Relaxed point defects in CaGeO3 (I41/a)

Each is one defect in a periodic cell, named by the atoms that it adds and removes. Nearby atoms may have rearranged, and its site needn't be the most stable one. Unless it was free, the lattice is the bulk crystal's, which may come from another functional.

Ca in place of one O atom (Ca17Ge16O47, charge +3, atomic moments summing to 0.7 μB), loosely relaxed in r2SCAN:
80
Lattice="6.2594 -6.2594 6.1809 6.2594 6.2594 6.1809 -6.2594 -6.2594 6.1809" pbc="T T T"
O -0.443 -0.843 2.112
Ca 1.526 0.011 3.009
Ge 3.193 -3.085 3.152
O 1.312 -2.633 3.445
O 3.542 0.974 3.786
Ge 0.033 -3.177 4.597
O 3.685 -2.61 4.869
O 1.716 -0.345 5.426
O 0.574 -4.58 5.571
O -0.497 -1.89 5.75
O 5.35 2.06 5.791
Ge -3.051 -4.721 6.124
Ge 2.885 -1.554 6.105
Ca 3.09 1.577 6.138
Ca 6.194 -6.234 6.202
Ge 0.043 -0.083 6.192
Ca 6.08 -0.055 6.17
Ge -0.249 -6.356 6.34
Ca 3.204 -4.65 6.3
O 5.384 -4.106 6.697
O 1.725 -6.601 6.854
O -4.202 -5.799 6.865
O 4.007 -0.477 6.897
O 2.203 -2.784 7.138
O -2.295 -3.551 7.178
O 3.694 3.595 7.572
Ca 6.099 3.175 7.708
Ca -0.011 -3.192 7.763
Ge 6.302 -3.056 7.797
O 0.542 -0.602 7.917
O -0.595 -5.696 7.984
O 6.619 0.81 8.396
O -2.819 -7.668 8.559
O 2.758 1.408 8.59
O 3.551 -5.265 8.654
O 1.317 -8.831 8.846
O 7.325 -3.984 8.91
O 5.378 -2.127 9.025
Ca 1.496 -6.267 9.21
Ca 3.149 -3.063 9.173
Ca 4.603 0.05 9.219
Ge 1.569 0.172 9.202
Ge 3.092 -9.399 9.328
Ge -1.648 -6.461 9.263
Ca -3.106 -3.147 9.253
Ge 4.626 -6.44 9.371
O -1.03 -2.325 9.677
O 9.109 1.391 9.723
O 4.911 2.613 9.72
O 1.109 -4.045 9.765
O 2.636 -1 9.924
O 3.387 -7.62 10.002
O -0.394 -7.127 10.274
Ca 7.849 -0.34 10.474
O 5.632 -5.705 10.695
Ca 6.228 -3.354 10.827
Ge 0.004 -3.17 10.844
Ca 0.023 -9.403 10.897
O 2.509 -9.895 11.034
O 3.956 -3.44 11.236
O 8.436 -2.538 11.322
O 10.264 -0.441 11.66
O 4.384 0.309 11.663
O 0.783 -2.088 12.016
O 2.111 -5.768 12.292
Ge 3.553 -4.702 12.288
Ca 2.98 -1.558 12.275
Ca 3.145 -7.926 12.368
Ge 9.245 -1.559 12.57
O 0.875 -8.298 12.795
O 6.821 -4.472 12.822
O 5.63 -1.947 12.846
O 4.59 -5.936 13.061
O 2.683 -3.806 13.692
Ge 6.278 -3.186 13.963
Ge 2.07 -5.527 14.26
O 2.697 -7.154 14.695
O 4.988 -3.655 15.096
Ca 4.79 -6.343 15.504
O 6.636 -5.422 16.472

Ca in place of one O atom (Ca17Ge16O47, charge -1, atomic moments summing to 0.8 μB), loosely relaxed in r2SCAN:
80
Lattice="6.2594 -6.2594 6.1809 6.2594 6.2594 6.1809 -6.2594 -6.2594 6.1809" pbc="T T T"
O -0.43 -0.858 2.069
Ca 1.531 0.017 2.997
O 1.317 -2.545 3.343
O 3.401 1.037 3.947
Ge 0.022 -2.944 4.509
O 3.694 -2.646 4.858
O 1.652 -0.674 5.27
O 0.581 -4.213 5.61
O 5.505 2.012 5.633
O -0.668 -1.799 5.716
Ge -2.985 -4.676 6.096
Ge 2.924 -1.601 6.093
Ge 0.062 -0.089 6.063
Ca 6.241 -6.263 6.196
Ca 3.216 -4.698 6.153
Ca 6.221 -0.075 6.233
Ca 3.187 1.674 6.174
O 5.426 -4.178 6.609
O -4.106 -5.798 6.831
O 4.05 -0.461 6.788
O -2.317 -3.496 7.198
O 2.301 -2.828 7.162
O 3.79 3.517 7.538
Ca 6.189 3.136 7.636
Ca -0.002 -3.121 7.745
Ge 6.32 -3.136 7.729
O 0.613 -0.665 7.822
Ca 0.367 -7.442 7.973
O 6.615 0.929 8.158
O -0.572 -5.407 8.352
O 3.513 -5.264 8.564
O 2.874 1.308 8.589
O -2.673 -7.568 8.655
O 5.3 -2.212 8.827
O 7.339 -3.994 8.878
Ge 1.599 0.122 9.14
Ca 3.254 -3.045 9.157
Ca 4.696 -0.008 9.174
Ge 7.858 0.234 9.169
Ge 3.134 3.089 9.229
Ge -3.076 -9.358 9.289
Ge 4.591 -6.457 9.278
Ca 9.387 -3.069 9.32
Ge -1.653 -6.267 9.462
O 1.192 -3.702 9.688
O -1.044 -2.228 9.653
O 4.974 2.658 9.686
Ca 1.632 -5.801 9.755
O 3.341 -7.622 9.911
O 2.698 -1.011 9.901
O 8.953 1.409 9.958
O -0.31 -7.132 10.288
O 6.753 -0.501 10.37
O 5.644 -5.754 10.561
Ca 0.082 -9.458 10.85
Ca 6.322 -3.128 10.85
Ge 0.028 -3.015 10.812
O 2.584 -9.869 11.004
O 3.89 -3.528 11.22
O 8.602 -2.673 11.372
O 4.46 0.437 11.534
O 10.382 -0.468 11.717
O 2.173 -5.763 11.897
O 0.863 -2.036 12.017
Ge 6.292 0.289 11.985
Ca 3.142 -1.571 12.315
Ca 3.143 -7.83 12.38
O 7.094 -4.704 12.447
Ge 3.399 -4.636 12.464
Ge 9.114 -1.448 12.604
O 0.914 -8.362 12.753
O 5.593 -2.608 12.985
O 4.668 -5.76 13.104
O 2.68 -3.559 13.711
Ge 6.25 -3.956 13.996
O 2.711 -7.197 14.684
O 7.567 -2.921 15.025
O 4.889 -3.8 15.322
Ca 4.669 -6.261 15.592
O 6.694 -5.529 16.478

Ca in place of one Ge atom (Ca17Ge15O48, charge -2), loosely relaxed in r2SCAN:
80
Lattice="6.2594 -6.2594 6.1809 6.2594 6.2594 6.1809 -6.2594 -6.2594 6.1809" pbc="T T T"
O -0.337 -0.848 2.029
Ca 1.574 0.033 3.04
Ge 3.126 -3.195 3.17
O 1.29 -2.628 3.499
O 3.592 1.015 3.708
Ge 0 -3.131 4.635
O 3.66 -2.655 4.916
O 1.776 -0.485 5.378
O 0.504 -4.419 5.772
O -0.504 -1.84 5.771
O 5.357 2.113 5.772
Ge 0.066 -0.005 6.1
Ca 6.207 0.018 6.141
Ca 3.077 1.558 6.143
Ge -2.942 -4.672 6.154
Ca 3.163 -4.703 6.231
Ge 2.943 -1.589 6.154
O 5.442 -4.219 6.595
O 1.7 -6.589 6.852
O -4.077 -5.8 6.871
O 4.078 -0.46 6.87
O -2.281 -3.467 7.24
O 2.283 -2.793 7.242
Ge 6.26 -3.13 7.726
Ca 6.259 3.129 7.693
Ca 0.001 -3.13 7.76
O -0.566 -5.698 7.876
O 0.569 -0.562 7.874
O 6.597 0.847 8.212
O -2.8 -7.691 8.6
O 3.589 -5.312 8.582
O 2.8 1.431 8.599
O 7.349 -3.948 8.856
O 5.171 -2.311 8.857
O 1.475 -8.678 9.143
Ge -1.609 -6.433 9.158
Ca 4.686 -0.032 9.222
Ge 1.61 0.172 9.157
Ge 4.718 -6.447 9.297
Ca 1.57 -6.314 9.307
Ca 3.113 -3.184 9.312
Ca 9.408 -3.077 9.311
Ge 7.802 0.186 9.298
Ge 3.134 -9.325 9.351
O 1.017 -4.033 9.68
O -1.015 -2.227 9.681
O 4.969 2.625 9.681
O 2.67 -1.015 9.889
O 3.612 -7.614 10.071
O 8.907 1.353 10.072
O -0.425 -7.091 10.256
O 5.783 -5.731 10.536
O 6.735 -0.531 10.537
Ca -0.001 -9.389 10.837
Ge 0.001 -3.13 10.817
Ca 6.261 -3.128 10.795
O 2.601 -9.866 11.096
O 3.963 -3.555 11.378
O 8.559 -2.705 11.377
O 4.485 0.48 11.562
O 2.116 -5.799 11.743
O 10.405 -0.461 11.743
O 0.904 -2.114 11.954
Ca 3.185 -1.56 12.326
Ca 0.055 -0.018 12.321
Ge 6.196 0.003 12.283
Ca 3.098 -7.817 12.411
Ge 3.304 -4.739 12.475
O 6.973 -4.606 12.486
O 5.551 -1.656 12.493
Ge 9.218 -1.521 12.475
O 0.819 -8.301 12.775
O 4.562 -5.929 13.034
O 2.568 -3.698 13.758
O 9.952 -2.563 13.757
Ca 6.262 -3.135 13.907
O 2.671 -7.208 14.763
O 4.785 -3.842 15.323
Ca 4.689 -6.206 15.489
O 6.685 -5.428 16.435

Ge in place of one O atom (Ca16Ge17O47, charge +2), loosely relaxed in r2SCAN:
80
Lattice="6.2594 -6.2594 6.1809 6.2594 6.2594 6.1809 -6.2594 -6.2594 6.1809" pbc="T T T"
O -0.412 -0.874 2.055
Ca 1.549 -0.049 3.042
O 1.307 -2.628 3.501
O 3.554 0.994 3.767
Ge 0 -3.174 4.603
O 3.704 -2.601 4.825
O 1.763 -0.348 5.494
O 0.501 -4.505 5.689
O -0.513 -1.888 5.761
O 5.379 2.096 5.752
Ge -3.017 -4.709 6.103
Ge 2.963 -1.567 6.105
Ca 3.163 1.531 6.129
Ca 6.215 -6.187 6.213
Ca 3.105 -4.66 6.179
Ge 0.038 -0.101 6.207
Ge -0.156 -6.318 6.29
O 5.335 -3.997 6.803
O -4.174 -5.773 6.862
O 4.129 -0.517 6.898
O 1.707 -6.541 6.967
O -2.303 -3.521 7.16
O 2.258 -2.77 7.154
Ca -0.019 -3.174 7.742
Ca 6.265 3.166 7.659
Ge 6.395 -3.045 7.842
O -0.592 -5.691 7.95
O 0.524 -0.607 7.938
O 6.637 0.919 8.201
O 2.755 1.403 8.547
O -2.815 -7.654 8.571
O 3.619 -5.237 8.673
O 1.288 -8.852 8.886
O 7.306 -4.036 8.969
Ge 8.081 0.294 8.978
Ge -1.627 -6.446 9.238
Ca -3.108 -3.118 9.21
Ca 3.124 -3.086 9.222
Ge 1.575 0.169 9.201
Ca 4.613 0.192 9.178
Ge -3.085 -9.378 9.263
Ge 4.66 -6.471 9.32
Ca 1.549 -6.186 9.347
O 5.74 -1.95 9.298
O 4.929 2.614 9.644
O 1.076 -3.94 9.675
O -1.076 -2.283 9.67
O 3.431 -7.665 9.899
O 2.709 -0.971 9.879
O 9.155 1.415 9.909
O -0.394 -7.106 10.277
Ge 7.002 -1.057 10.504
O 5.767 -5.849 10.623
Ge -0.004 -3.103 10.809
Ca -0.011 -9.36 10.903
Ca 6.068 -3.644 10.903
O 2.544 -9.899 10.996
O 8.21 -2.35 11.217
O 3.882 -3.518 11.306
O 2.145 -5.827 11.705
O 10.343 -0.448 11.72
O 4.434 0.333 11.651
O 0.822 -2.02 11.942
Ca 3.19 -7.845 12.302
Ca -0.006 -6.241 12.33
Ca 3.056 -1.57 12.304
Ge 3.301 -4.736 12.414
Ge 9.173 -1.449 12.519
O 0.92 -8.293 12.835
O 6.891 -4.477 12.851
O 5.631 -1.943 12.881
O 4.6 -5.861 13.008
O 9.826 -2.683 13.612
O 2.591 -3.703 13.721
Ge 6.27 -3.19 13.97
O 2.903 -7.191 14.507
O 4.985 -3.688 15.096
Ge 9.332 -3.134 15.442
Ca 4.786 -6.285 15.464
O 6.661 -5.404 16.477

Ge in place of one O atom (Ca16Ge17O47, charge +4), loosely relaxed in r2SCAN:
80
Lattice="6.2594 -6.2594 6.1809 6.2594 6.2594 6.1809 -6.2594 -6.2594 6.1809" pbc="T T T"
O -0.285 -0.822 2.01
Ca 1.628 -0.051 3.06
Ca 3.406 3.064 3.426
O 1.308 -2.627 3.479
O 3.589 0.916 3.77
Ge 0.018 -3.148 4.595
O 3.665 -2.657 4.78
O 1.766 -0.376 5.494
O 0.577 -4.411 5.738
O -0.514 -1.866 5.748
O 5.338 2.115 5.711
Ca 3.07 -4.692 6.019
Ge -3.098 -4.665 6.061
Ge 2.998 -1.577 6.1
Ge -0.029 -6.191 6.223
Ge 0.071 0.032 6.205
Ca 3.123 1.535 6.204
O 5.417 -4.164 6.405
O -4.194 -5.78 6.805
O 4.173 -0.498 6.807
O 1.749 -6.523 6.914
O 2.412 -2.802 7.217
O -2.958 -3.304 7.284
O 3.716 3.66 7.508
Ca 0.154 -3.074 7.732
Ca 6.268 3.12 7.666
O -0.589 -5.597 7.914
O 0.576 -0.574 7.895
Ge 5.435 -3.809 8.085
O 6.604 0.792 8.242
O -2.786 -7.66 8.551
O 4.101 -4.979 8.622
O 2.806 1.409 8.557
O 7.187 -3.88 8.713
O 8.639 -1.257 8.69
O 1.307 -8.833 8.803
O 5.089 -2.318 8.908
Ge -1.575 -6.462 9.18
Ca 4.657 -0.006 9.225
Ge 1.576 0.226 9.178
Ge 4.834 -6.474 9.333
Ca 1.531 -6.238 9.273
Ge 7.745 0.164 9.386
Ca 2.957 -2.996 9.459
O -0.907 -2.215 9.62
O 1.036 -4.068 9.665
O 4.944 2.667 9.67
O 3.461 -7.515 9.767
O 9.058 1.289 9.86
O 2.645 -0.876 10.001
O -0.342 -7.118 10.241
O 5.822 -5.729 10.633
Ca -0.051 -9.383 10.747
O 6.695 -0.538 10.672
Ge 0.045 -3.141 10.805
Ca 6.261 -3.001 10.872
O 2.571 -9.763 10.962
O 4.009 -3.505 11.41
O 8.485 -2.75 11.427
O 2.189 -5.847 11.732
O 10.333 -0.494 11.656
O 4.499 0.518 11.699
O 0.94 -2.14 11.934
Ca 3.483 -7.718 12.025
Ca 0.001 -0.091 12.22
Ca -0.022 -6.168 12.289
Ca 3.139 -1.536 12.374
Ge 3.32 -4.71 12.465
Ge 9.182 -1.527 12.467
O 6.792 -4.411 12.782
O 5.715 -1.756 12.825
O 4.554 -5.939 13.065
Ge 1.495 -8.746 13.704
O 2.543 -3.668 13.716
Ge 6.248 -3.107 13.89
O 4.945 -3.659 14.989
Ca 4.716 -6.28 15.433
Ge 3.125 -3.143 15.405
Ge 9.375 -3.113 15.365
O 6.602 -5.352 16.384

Ge in place of one O atom (Ca16Ge17O47, charge +6), loosely relaxed in r2SCAN:
80
Lattice="6.2594 -6.2594 6.1809 6.2594 6.2594 6.1809 -6.2594 -6.2594 6.1809" pbc="T T T"
O -0.426 -0.901 2.038
Ca 1.495 -0.023 3.045
Ge 3.116 -3.087 3.217
O 1.302 -2.587 3.526
O 3.509 0.97 3.803
Ge -0.039 -3.082 4.603
O 3.736 -2.506 4.826
O 1.659 -0.416 5.457
Ge 4.134 4.112 5.553
O 0.454 -4.381 5.719
O -0.62 -1.833 5.716
O 5.126 2.518 5.832
Ge -2.956 -4.668 6.047
Ge 2.894 -1.586 6.122
Ge -0.063 -0.079 6.128
Ca 2.956 1.398 6.108
Ca 3.206 -4.753 6.248
Ca 6.15 -0.049 6.188
Ge -0.169 -5.952 6.386
O 5.363 -4.083 6.578
O 1.576 -6.377 6.777
O -4.022 -5.765 6.85
O 4.028 -0.463 6.85
O -2.242 -3.471 7.087
O 2.231 -2.814 7.155
Ge 6.232 -3.058 7.719
Ca -0.019 -2.986 7.726
Ca 6.373 3.162 7.766
O 0.459 -0.565 7.917
O -0.681 -5.633 8.038
O 6.522 0.82 8.326
O -2.792 -7.74 8.489
O 2.771 1.464 8.507
O 3.549 -5.249 8.631
Ge 8.182 0.614 8.725
O 7.233 -4.056 8.803
O 5.278 -2.193 8.951
Ca 3.175 -3.075 9.208
Ca 4.615 -0.02 9.152
Ge 1.557 0.221 9.155
Ge -1.695 -6.49 9.283
Ge 4.62 -6.465 9.262
Ge 3.206 3.1 9.29
Ca 1.519 -6.117 9.386
O 1.028 -3.903 9.599
O 4.969 2.633 9.616
O 3.36 -7.667 9.87
O 2.612 -0.952 9.899
O -1.252 -2.284 9.99
O 9.058 1.44 10.061
O -0.384 -7.095 10.258
O 5.652 -5.756 10.588
Ca 6.125 -3.423 10.677
Ge 0.164 -3.086 10.822
O 2.546 -9.904 10.947
Ca -0.015 -9.346 10.857
O 8.612 -2.593 11.383
O 3.957 -3.419 11.485
O 4.57 0.311 11.593
O 2.024 -5.733 11.676
O 10.537 -0.435 11.719
O 0.91 -2.074 12.022
Ca 3.083 -1.464 12.219
Ca 3.077 -7.816 12.304
Ca 0.099 -12.343 12.41
Ge 3.299 -4.762 12.352
O 6.132 -1.91 12.619
O 6.766 -4.503 12.721
O 0.866 -8.289 12.771
O 4.503 -5.923 13.019
Ge 8.055 -1.866 13.004
O 9.728 -2.408 13.58
Ge 6.019 -3.33 13.823
O 2.488 -4.08 13.876
O 2.732 -7.158 14.703
O 7.48 -2.56 14.659
O 4.874 -3.72 15.054
Ca 2.983 -9.441 15.23
Ca 4.748 -6.221 15.511
O 6.651 -5.33 16.416

Ge in place of one O atom (Ca16Ge17O47, charge -2), loosely relaxed in r2SCAN:
80
Lattice="6.2594 -6.2594 6.1809 6.2594 6.2594 6.1809 -6.2594 -6.2594 6.1809" pbc="T T T"
O -0.346 -0.836 2.098
Ca 1.583 0.017 3.071
O 1.361 -2.544 3.508
O 3.557 0.987 3.848
Ge 0.049 -3.042 4.625
O 3.739 -2.615 4.819
O -3.562 -3.651 4.909
O 1.758 -0.327 5.481
O 0.519 -4.4 5.654
O 5.444 2.047 5.741
O -0.484 -1.766 5.781
Ge 2.931 -1.576 6.065
Ca -6.235 -6.242 6.203
Ca 3.151 -4.758 6.169
Ge -2.855 -4.709 6.197
Ca 6.178 -0.045 6.225
Ca 3.17 1.542 6.182
O 5.37 -4.195 6.537
O -4.077 -5.786 6.847
O 4.098 -0.543 6.847
O 2.256 -2.813 7.096
O -2.295 -3.379 7.196
Ge 1.354 -6.976 7.522
O 3.834 3.471 7.554
O -1.113 -5.552 7.708
Ca -0.029 -3.22 7.701
Ge 6.253 -3.165 7.675
Ca 6.256 3.131 7.701
O 0.581 -0.514 7.914
O 6.638 0.894 8.24
O -2.822 -7.603 8.612
O 3.672 -5.227 8.636
O 2.95 1.282 8.62
O 7.307 -4.016 8.808
O 5.205 -2.321 8.82
Ge -3.04 -9.335 9.245
Ge -1.613 -6.365 9.189
Ca 3.123 -3.085 9.172
Ca 4.727 -0.098 9.187
Ge 1.622 0.217 9.211
Ca -3.136 -3.143 9.255
Ge 7.869 0.207 9.279
Ge 3.191 3.071 9.318
Ge 4.718 -6.428 9.358
O -1.057 -2.273 9.626
O 1.04 -3.9 9.653
O 5.028 2.689 9.69
Ca 1.78 -5.943 9.899
O 2.629 -1.038 9.91
O 9.114 1.407 9.914
O 3.512 -7.612 10.013
O -0.322 -6.977 10.218
O 6.775 -0.6 10.445
O 5.784 -5.684 10.633
Ca 0.016 -9.402 10.78
Ca 6.247 -3.2 10.754
Ge -0.034 -3.087 10.809
O 3.795 -3.688 11.221
O 8.677 -2.874 11.304
O 4.458 0.432 11.427
O 10.419 -0.533 11.692
O 0.812 -2.061 11.967
O 2.088 -5.812 12.068
Ge 6.074 -0.064 12.16
Ca 3.066 -1.573 12.254
Ca 3.118 -7.841 12.405
Ge 6.302 -6.18 12.395
O 5.302 -1.895 12.397
Ge 9.284 -1.68 12.468
Ge 3.346 -4.697 12.552
O 0.838 -8.355 12.73
O 6.79 -4.36 12.769
O 4.562 -5.915 13.098
O 2.6 -3.57 13.73
Ge 6.372 -2.823 13.802
O 2.697 -7.233 14.769
O 5.028 -3.508 14.942
O 7.66 -3.01 15.242
Ca 4.741 -6.311 15.488
O 6.643 -5.455 16.48

Ge in place of one O atom (Ca16Ge17O47, charge -4), loosely relaxed in r2SCAN:
80
Lattice="6.2594 -6.2594 6.1809 6.2594 6.2594 6.1809 -6.2594 -6.2594 6.1809" pbc="T T T"
O -0.343 -0.921 2.097
Ge 3.144 -3.098 3.139
Ca 1.595 -0.095 3.121
O 1.413 -2.537 3.54
O 3.61 0.929 3.791
Ge -0.142 -3.126 4.68
O 3.75 -2.538 4.869
O 1.775 -0.279 5.605
O 5.536 2.034 5.802
Ge -3.037 -4.663 6.004
O 0.722 -4.213 5.998
O -0.553 -1.711 6.021
Ge 3.007 -1.501 6.141
Ca 3.134 -4.684 6.219
Ca 3.305 1.618 6.194
Ge 0.011 -0.014 6.306
Ge 0.12 -5.924 6.401
O 5.396 -4.222 6.505
O -4.155 -5.79 6.779
O 4.227 -0.451 6.822
O -2.344 -3.482 7.098
O 1.815 -6.32 7.206
O 2.384 -2.66 7.276
Ge 6.26 -3.196 7.658
Ca 6.41 3.083 7.745
Ca 0.035 -3.019 7.806
O -0.608 -5.478 8.03
O 0.45 -0.584 8.053
O 6.796 0.841 8.162
O 2.514 1.32 8.41
O -2.785 -7.62 8.603
O 7.285 -4.142 8.75
O 3.775 -5.197 8.774
O 5.189 -2.35 8.75
O 1.237 -8.891 8.89
O 4.672 2.34 8.935
Ca 4.685 0.078 9.134
Ge -1.55 -6.451 9.209
Ca -3.13 -3.202 9.164
Ca 3.168 -3.092 9.315
Ge 1.54 0.144 9.277
Ge 7.961 0.155 9.301
Ge 4.714 -6.537 9.36
Ca 1.647 -6.192 9.389
O 1.117 -3.944 9.701
O -1.061 -2.32 9.726
O 3.48 -7.716 9.915
O 9.156 1.431 9.934
O 2.715 -0.958 9.957
O -0.311 -7.103 10.258
O 5.795 -5.861 10.659
Ca 6.217 -3.61 10.677
Ca 0.059 -9.426 10.836
Ge 0.041 -3.127 10.846
O 2.53 -9.904 10.868
Ge 6.846 -1.072 10.865
O 8.667 -3.108 11.172
O 4.008 -3.494 11.379
O 4.491 0.513 11.605
O 2.205 -5.776 11.702
O 10.288 -0.495 11.674
O 0.925 -2.065 11.951
Ge 8.852 -1.505 12.145
Ca 3.263 -1.482 12.341
Ca 3.223 -7.806 12.352
Ca 0.084 -6.309 12.36
Ca 12.43 -0.078 12.402
Ge 3.319 -4.668 12.478
O 0.922 -8.406 12.741
O 6.702 -4.427 12.81
O 4.521 -5.827 13.125
O 5.529 -1.769 13.171
O 9.606 -2.483 13.506
O 2.623 -3.568 13.708
Ge 6.188 -3.148 13.968
O 2.813 -7.24 14.646
O 4.957 -3.71 15.15
Ge 9.314 -3.174 15.212
Ca 4.691 -6.301 15.558
O 6.612 -5.468 16.559

Ge in place of one O atom (Ca16Ge17O47, charge +3, atomic moments summing to 0.8 μB), loosely relaxed in r2SCAN:
80
Lattice="6.2594 -6.2594 6.1809 6.2594 6.2594 6.1809 -6.2594 -6.2594 6.1809" pbc="T T T"
O -0.422 -0.856 2.082
Ca 1.539 -0.06 3.049
Ge 3.216 -3.07 3.197
O 1.313 -2.663 3.466
O 3.545 0.947 3.752
Ge 0.003 -3.178 4.601
O 3.733 -2.531 4.879
O 1.744 -0.347 5.497
O 0.511 -4.49 5.709
O -0.5 -1.892 5.747
O 5.351 2.085 5.746
Ge -2.978 -4.71 6.088
Ca 6.206 -0.007 6.14
Ca 3.14 1.536 6.135
Ca 6.249 -6.191 6.229
Ge 2.942 -1.539 6.159
Ge 0.022 -0.106 6.215
Ge -0.095 -6.28 6.26
Ca 3.149 -4.661 6.253
O 5.361 -4.025 6.793
O 1.719 -6.54 6.937
O -4.127 -5.777 6.853
O 4.104 -0.485 6.937
O -2.288 -3.514 7.155
O 2.263 -2.768 7.187
Ca -0.01 -3.165 7.748
Ca 6.106 3.197 7.659
Ge 6.42 -3.061 7.819
O -0.59 -5.705 7.93
O 0.517 -0.611 7.945
O 6.53 0.92 8.245
O -2.823 -7.7 8.525
O 2.736 1.409 8.55
O 3.605 -5.223 8.696
Ge 8.198 0.722 8.69
O 1.281 -8.84 8.872
O 7.321 -4.055 8.955
Ge -1.625 -6.467 9.206
Ca -3.085 -3.182 9.212
O 5.823 -1.923 9.245
Ge 1.557 0.18 9.203
Ca 4.59 0.173 9.208
Ge 4.645 -6.459 9.344
Ca 1.531 -6.21 9.329
Ca 3.094 -3.089 9.259
O 1.069 -3.958 9.689
O -1.078 -2.294 9.687
O 4.914 2.621 9.666
O 3.42 -7.665 9.906
O 2.679 -0.966 9.904
O 9.166 1.465 10.024
O -0.404 -7.121 10.257
Ge 7.183 -1 10.282
O 5.715 -5.805 10.661
Ge -0.001 -3.12 10.825
Ca 0.009 -9.375 10.896
Ca 6.103 -3.584 10.888
O 2.543 -9.913 10.995
O 8.256 -2.347 11.162
O 3.891 -3.5 11.376
O 4.482 0.329 11.627
O 2.121 -5.873 11.686
O 10.379 -0.451 11.74
O 0.844 -2.072 11.989
Ca 3.162 -7.882 12.303
Ge 3.342 -4.83 12.334
Ca 3.067 -1.522 12.262
Ge 9.181 -1.456 12.488
O 0.928 -8.306 12.804
O 6.836 -4.478 12.849
O 5.709 -1.907 12.78
O 4.559 -5.968 13.038
O 9.821 -2.678 13.611
O 2.57 -4.074 13.825
Ge 6.265 -3.152 13.942
O 2.701 -7.136 14.665
O 4.972 -3.645 15.07
Ge 9.321 -3.131 15.443
Ca 4.763 -6.331 15.537
O 6.634 -5.408 16.48

Ge in place of one O atom (Ca16Ge17O47, charge +5, atomic moments summing to 0.8 μB), loosely relaxed in r2SCAN:
80
Lattice="6.2594 -6.2594 6.1809 6.2594 6.2594 6.1809 -6.2594 -6.2594 6.1809" pbc="T T T"
O -0.418 -0.925 2.049
Ca 1.514 -0.036 3.061
Ge 3.157 -3.134 3.278
O 1.332 -2.591 3.543
O 3.529 0.955 3.801
Ge -0.014 -3.087 4.613
O 3.739 -2.511 4.882
O 1.663 -0.409 5.464
Ge 4.132 4.105 5.599
O 0.473 -4.406 5.706
O -0.601 -1.833 5.721
O 5.142 2.526 5.874
Ge -2.947 -4.649 6.047
Ge 2.885 -1.576 6.146
Ca 2.922 1.423 6.134
Ca 6.127 -0.052 6.178
Ge -0.127 -6.023 6.309
Ca 3.221 -4.76 6.275
O 5.395 -4.104 6.558
O 1.643 -6.332 6.927
O -3.999 -5.758 6.869
O 4.009 -0.441 6.874
O -2.266 -3.436 7.098
O 2.211 -2.811 7.164
Ge 6.236 -3.068 7.705
Ca -0.038 -3.023 7.718
Ca 6.433 3.149 7.777
O 0.453 -0.56 7.926
O -0.72 -5.672 7.959
O 6.527 0.805 8.313
O -2.774 -7.785 8.515
O 2.763 1.477 8.526
O 3.591 -5.221 8.658
Ge 8.182 0.594 8.737
O 7.236 -4.057 8.803
O 5.256 -2.205 8.913
Ca 3.151 -3.07 9.204
Ca 4.624 -0.024 9.167
Ge 1.561 0.22 9.16
Ge -1.678 -6.5 9.253
Ge 4.632 -6.467 9.265
Ge 3.243 3.111 9.277
Ca 1.52 -6.124 9.355
O 1.002 -3.914 9.602
O 4.997 2.655 9.602
O 3.353 -7.657 9.865
O 2.625 -0.959 9.886
O -1.249 -2.287 10.025
O 8.992 1.401 10.114
O -0.378 -7.087 10.255
O 5.666 -5.768 10.583
Ca 6.1 -3.42 10.662
Ca 0.037 -9.361 10.826
Ge 0.17 -3.086 10.843
O 2.555 -9.87 10.938
O 3.896 -3.435 11.419
O 8.648 -2.6 11.38
O 4.545 0.407 11.553
O 2.003 -5.732 11.681
O 10.565 -0.445 11.762
O 0.965 -2.095 12.031
O 6.237 -1.606 12.173
Ca 3.151 -1.441 12.216
Ca 3.071 -7.805 12.306
Ge 6.202 -6.31 12.318
Ge 3.283 -4.761 12.347
Ca 0.131 -12.362 12.433
O 6.744 -4.494 12.714
O 0.865 -8.282 12.769
O 4.49 -5.924 13.008
Ge 7.975 -1.835 12.964
O 9.659 -2.433 13.602
Ge 5.761 -3.324 13.765
O 2.515 -4.11 13.901
O 7.283 -2.525 14.519
O 2.744 -7.171 14.709
Ca 2.989 -9.447 15.255
O 4.869 -3.836 15.251
Ca 4.754 -6.227 15.553
O 6.683 -5.381 16.47
